Relaxed point defects in ThPr2Pt2 (R-3)

Each is one defect in a periodic cell, named by the atoms that it adds and removes. Nearby atoms may have rearranged, and its site needn't be the most stable one. Unless it was free, the lattice is the bulk crystal's, which may come from another functional.

One interstitial H atom (HPr6Pt6Th3), relaxed in r2SCAN with the lattice free:
16
Lattice="-4.4434 2.5654 5.8862 -4.4434 -2.5654 -5.8862 0 -5.1308 5.8862" pbc="T T T"
Th -4.447 -2.565 -2.428
Pr -5.47 -4.498 1.303
Pr -2.261 -2.484 1.303
Pr -5.61 -0.712 1.303
Pt -2.778 -5.765 1.657
Pt -8.053 -2.41 1.657
Pt -2.51 0.481 1.657
H -4.447 -2.565 2.913
Pt -6.384 -5.61 4.17
Pt -0.841 -2.72 4.17
Pt -6.116 0.636 4.17
Pr -3.284 -4.418 4.523
Pr -6.633 -2.645 4.523
Pr -3.424 -0.631 4.523
Th -4.447 -2.565 8.255
Th -4.447 -2.565 11.743
